Relaxed structures from a DFT study of gaseous GeCl3(dmae); name: trichloro(2-dimethylaminoethoxy)germane

They can include metastable forms and fragments. An ion may have rearranged or come apart. Learned potentials proposed many of the starting structures.

The neutral form of GeCl3(dmae) (4 C, 3 Cl, 1 Ge, 10 H, 1 N and 1 O atoms, singlet), relaxed in ωB97X-D3(BJ):
20
pbc="F F F"
Ge 0.236 0.38 1.863
Cl 1.498 2.075 1.443
Cl -0.19 0.767 3.953
Cl 1.387 -1.418 2.206
O -1.468 0.553 1.386
C -1.851 0.723 0.04
C -0.623 0.775 -0.865
N 0.345 -0.199 -0.343
C -0.157 -1.576 -0.524
C 1.661 -0.068 -0.986
H -2.423 1.661 -0.056
H -2.52 -0.105 -0.25
H -0.152 1.767 -0.818
H -0.885 0.56 -1.916
H 0.626 -2.287 -0.242
H -1.029 -1.754 0.118
H -0.439 -1.739 -1.579
H 1.604 -0.386 -2.041
H 2.383 -0.701 -0.453
H 1.997 0.973 -0.936

The cation of GeCl3(dmae) (4 C, 3 Cl, 1 Ge, 10 H, 1 N and 1 O atoms, charge +1, doublet), relaxed in ωB97X-D3(BJ):
20
pbc="F F F"
Ge -2.805 0.104 0.28
Cl -3.675 0.828 2.042
Cl -4.033 0.232 -1.398
Cl -2.128 -1.887 0.592
O -1.351 1.039 -0.1
C -0.344 1.203 0.871
C 1.03 1.103 0.176
N 1.225 -0.226 -0.36
C 0.863 -0.49 -1.731
C 1.636 -1.313 0.496
H -0.407 0.456 1.682
H -0.403 2.205 1.328
H 1.827 1.313 0.905
H 1.07 1.826 -0.651
H 1.539 0.081 -2.392
H 0.928 -1.562 -1.948
H -0.161 -0.11 -1.891
H 2.438 -1.88 -0.002
H 0.774 -1.991 0.634
H 1.976 -0.933 1.467

The anion of GeCl3(dmae) (4 C, 3 Cl, 1 Ge, 10 H, 1 N and 1 O atoms, charge -1, doublet), relaxed in ωB97X-D3(BJ):
20
pbc="F F F"
Ge 0.926 0.419 2.013
Cl 2.521 1.787 0.877
Cl 1.296 1.248 4.058
Cl -0.187 -1.591 2.687
O -0.547 1.397 1.642
C -1.441 0.974 0.65
C -0.741 0.742 -0.687
N 0.215 -0.356 -0.591
C -0.427 -1.659 -0.659
C 1.282 -0.259 -1.572
H -2.198 1.769 0.517
H -1.979 0.059 0.967
H -0.182 1.657 -0.935
H -1.488 0.563 -1.494
H 0.307 -2.445 -0.429
H -1.222 -1.738 0.092
H -0.855 -1.848 -1.67
H 0.9 -0.361 -2.613
H 2.017 -1.059 -1.393
H 1.802 0.702 -1.461

The neutral form of GeCl2(dmae) (4 C, 2 Cl, 1 Ge, 10 H, 1 N and 1 O atoms, doublet), relaxed in ωB97X-D3(BJ):
19
pbc="F F F"
Ge -0.854 1.533 0.965
Cl 0.952 2.779 0.876
Cl -2.211 2.675 2.277
O -0.469 0.197 2.096
C 0.307 -0.9 1.677
C 0.95 -0.657 0.309
N -0.018 0.007 -0.572
C 0.604 0.614 -1.75
C -1.138 -0.863 -0.947
H -0.326 -1.806 1.652
H 1.108 -1.085 2.413
H 1.807 0.024 0.416
H 1.309 -1.606 -0.131
H -0.149 1.2 -2.297
H 1.016 -0.16 -2.422
H 1.408 1.29 -1.432
H -1.854 -0.288 -1.551
H -0.785 -1.731 -1.532
H -1.657 -1.222 -0.048

The cation of GeCl2(dmae) (4 C, 2 Cl, 1 Ge, 10 H, 1 N and 1 O atoms, charge +1, singlet), relaxed in ωB97X-D3(BJ):
19
pbc="F F F"
Ge -0.649 0.714 1.491
Cl -0.444 -0.513 3.164
Cl -0.077 2.678 1.87
O -2.133 0.498 0.607
C -1.937 -0.178 -0.64
C -0.605 -0.928 -0.607
N 0.433 -0.041 0.026
C 0.853 1.05 -0.906
C 1.624 -0.818 0.474
H -2.759 -0.894 -0.782
H -1.977 0.557 -1.46
H -0.688 -1.823 0.028
H -0.265 -1.232 -1.608
H 1.293 0.595 -1.805
H 1.596 1.683 -0.407
H -0.012 1.664 -1.185
H 2.122 -1.246 -0.408
H 1.308 -1.621 1.15
H 2.315 -0.146 0.998

The anion of GeCl2(dmae) (4 C, 2 Cl, 1 Ge, 10 H, 1 N and 1 O atoms, charge -1, singlet), relaxed in ωB97X-D3(BJ):
19
pbc="F F F"
Ge -3.076 -1.678 0.911
Cl -4.629 -0.068 0.254
Cl -2.357 -0.529 2.822
O -1.723 -1.136 -0.188
C -1.359 0.203 -0.377
C 0.026 0.321 -1.004
N 1.108 -0.307 -0.255
C 1.156 0.096 1.138
C 2.376 -0.097 -0.915
H -1.396 0.764 0.575
H -2.07 0.712 -1.057
H 0.23 1.411 -1.151
H 0.005 -0.143 -2.006
H 1.999 -0.413 1.633
H 0.233 -0.196 1.657
H 1.299 1.196 1.262
H 2.675 0.98 -0.953
H 2.328 -0.467 -1.953
H 3.174 -0.65 -0.393
